Relaxed structures: P4/nmm AgLaOS(001) on I4/mmm Bi2O2Se(103)

4 cells of AgLaOS(001) on 2 of Bi2O2Se(103), with [100] along [010]; the film is strained by +4.2% and −4.1% in the plane and +0.2% along its normal. The learned potential PET-MAD placed the film on the substrate, for up to three pairs of terminations. DFT then relaxed up to 6 Å on each side of the interface, with the rest of the substrate held and the rest of the film rigid, and the same atoms of each slab alone.

The interface (16 Ag, 32 Bi, 16 La, 48 O, 16 S and 16 Se atoms), relaxed in r2SCAN+rVV10:
144
Lattice="3.8845 0 0 0 16.8887 0 0 0 53.76" pbc="T T F"
O 1.914 6.685 6.953
O 3.856 15.13 6.953
Bi 1.919 4.446 7.482
Bi 3.861 12.89 7.482
Se 3.872 1.992 7.747
Se 1.93 10.436 7.747
Bi 3.804 7.522 7.787
Bi 1.862 15.966 7.787
O 3.864 5.377 8.292
O 1.922 13.822 8.292
O 1.933 4.138 9.677
O 3.875 12.583 9.677
Bi 1.938 1.848 10.081
Bi 3.88 10.293 10.081
Se 1.968 7.634 10.311
Se 0.026 16.078 10.311
Bi 3.873 4.982 10.63
Bi 1.931 13.427 10.63
O 3.877 2.798 11.098
O 1.934 11.242 11.098
O 1.942 1.405 12.462
O 0 9.85 12.462
Bi 0 7.597 12.998
Bi 1.942 16.041 12.998
Se 1.942 4.957 13.165
Se 0 13.402 13.165
Bi 0 2.318 13.333
Bi 1.942 10.763 13.333
O 0 0.065 13.868
O 1.942 8.509 13.868
O 0 7.169 15.274
O 1.942 15.614 15.274
Bi 0 4.916 15.809
Bi 1.942 13.361 15.809
Se 1.942 2.277 15.977
Se 0 10.721 15.977
Bi 1.942 8.082 16.144
Bi 0 16.527 16.144
O 1.942 5.829 16.68
O 0 14.274 16.68
O 0 4.489 18.085
O 1.942 12.933 18.085
Bi 0 2.236 18.621
Bi 1.942 10.68 18.621
Se 0 8.041 18.788
Se 1.942 16.485 18.788
Bi 1.942 5.402 18.956
Bi 0 13.846 18.956
O 1.942 3.149 19.491
O 0 11.593 19.491
O 0 1.809 20.897
O 1.942 10.253 20.897
Bi 1.942 8 21.433
Bi 0 16.444 21.433
Se 0 5.361 21.6
Se 1.942 13.805 21.6
Bi 1.942 2.721 21.767
Bi 0 11.166 21.767
O 1.942 0.469 22.303
O 0 8.913 22.303
O 1.974 7.536 23.689
O 3.854 15.98 23.689
Bi 2.011 5.337 24.248
Bi 3.814 13.781 24.248
Se 3.852 2.659 24.499
Se 1.976 11.102 24.499
Bi 1.937 0.007 24.612
Bi 0.005 8.45 24.611
O 0.052 6.195 25.123
O 1.889 14.641 25.123
O 2.033 4.909 26.534
O 3.794 13.352 26.535
Bi 2.116 2.748 27.021
Se 1.977 8.269 27.02
Bi 3.71 11.191 27.02
Se 3.85 16.714 27.02
Bi 0.072 5.873 27.418
Bi 1.869 14.317 27.416
O 0.12 3.569 27.838
O 1.822 12.013 27.837
Ag 2.71 8.272 29.484
Ag 3.122 16.712 29.486
Ag 2.88 3.8 29.914
Ag 2.95 12.244 29.912
S 2.898 6.076 30.681
S 2.939 14.518 30.686
S 2.775 1.675 31.017
S 3.055 10.12 31.018
La 0.971 7.963 32.526
La 0.977 16.407 32.526
La 0.967 3.713 32.595
La 0.98 12.158 32.594
O 0.97 5.843 33.746
O 0.977 14.287 33.747
O 0.964 1.631 33.796
O 2.907 3.744 33.839
O 2.916 7.951 33.801
O 0.983 10.075 33.796
O 2.925 12.188 33.839
O 2.916 16.396 33.801
La 2.916 1.623 35.035
La 2.916 5.845 35.035
La 2.916 10.067 35.035
La 2.916 14.289 35.035
S 0.974 3.734 36.571
S 0.974 7.956 36.571
S 0.974 12.178 36.571
S 0.974 16.4 36.571
Ag 0.974 1.623 38.262
Ag 0.974 5.845 38.262
Ag 0.974 10.067 38.262
Ag 0.974 14.289 38.262
Ag 2.916 3.734 38.367
Ag 2.916 7.956 38.367
Ag 2.916 12.178 38.367
Ag 2.916 16.401 38.367
S 2.917 1.623 40.057
S 2.917 5.845 40.057
S 2.917 10.067 40.057
S 2.917 14.289 40.057
La 0.974 3.734 41.594
La 0.974 7.957 41.594
La 0.974 12.179 41.594
La 0.974 16.401 41.594
O 0.973 1.621 42.82
O 0.973 5.844 42.82
O 0.973 10.066 42.82
O 0.973 14.288 42.82
O 2.915 3.733 42.868
O 2.915 7.955 42.868
O 2.915 12.177 42.868
O 2.915 16.399 42.868
La 2.914 1.623 44.051
La 2.914 5.845 44.051
La 2.914 10.067 44.051
La 2.914 14.289 44.051
S 0.964 3.721 45.772
S 0.964 7.943 45.772
S 0.964 12.165 45.772
S 0.964 16.387 45.772
Ag 0.972 1.611 46.83
Ag 0.972 5.833 46.83
Ag 0.972 10.056 46.83
Ag 0.972 14.278 46.83

The strained slab of P4/nmm AgLaOS(001) alone (16 Ag, 16 La, 16 O and 16 S atoms), relaxed in r2SCAN+rVV10:
64
Lattice="3.8845 0 0 0 16.8887 0 0 0 30.24" pbc="T T F"
Ag 2.917 3.718 6.598
Ag 2.917 7.94 6.598
Ag 2.917 12.162 6.598
Ag 2.917 16.384 6.598
S 2.915 1.607 7.663
S 2.915 5.829 7.663
S 2.915 10.051 7.663
S 2.915 14.273 7.663
La 0.973 3.717 9.365
La 0.973 7.94 9.365
La 0.973 12.162 9.365
La 0.973 16.384 9.365
O 0.973 1.607 10.575
O 2.916 3.718 10.619
O 0.973 5.829 10.575
O 2.916 7.94 10.619
O 0.973 10.051 10.575
O 2.916 12.162 10.619
O 0.973 14.274 10.575
O 2.916 16.384 10.619
La 2.916 1.607 11.839
La 2.916 5.829 11.839
La 2.916 10.051 11.839
La 2.916 14.274 11.839
S 0.974 3.718 13.375
S 0.974 7.94 13.375
S 0.974 12.162 13.375
S 0.974 16.384 13.375
Ag 0.974 1.607 15.066
Ag 0.974 5.829 15.066
Ag 0.974 10.051 15.066
Ag 0.974 14.273 15.066
Ag 2.916 3.718 15.171
Ag 2.916 7.94 15.171
Ag 2.916 12.162 15.171
Ag 2.916 16.384 15.171
S 2.916 1.607 16.861
S 2.916 5.829 16.861
S 2.916 10.051 16.861
S 2.916 14.273 16.861
La 0.974 3.718 18.397
La 0.974 7.941 18.397
La 0.974 12.163 18.397
La 0.974 16.385 18.397
O 0.973 1.605 19.624
O 0.973 5.828 19.624
O 0.973 10.05 19.624
O 0.973 14.272 19.624
O 2.915 3.717 19.671
O 2.915 7.939 19.671
O 2.915 12.161 19.671
O 2.915 16.384 19.671
La 2.914 1.607 20.854
La 2.914 5.829 20.854
La 2.914 10.051 20.854
La 2.914 14.273 20.854
S 0.964 3.705 22.576
S 0.964 7.927 22.576
S 0.964 12.149 22.576
S 0.964 16.371 22.576
Ag 0.972 1.595 23.633
Ag 0.972 5.817 23.633
Ag 0.972 10.04 23.633
Ag 0.972 14.262 23.633
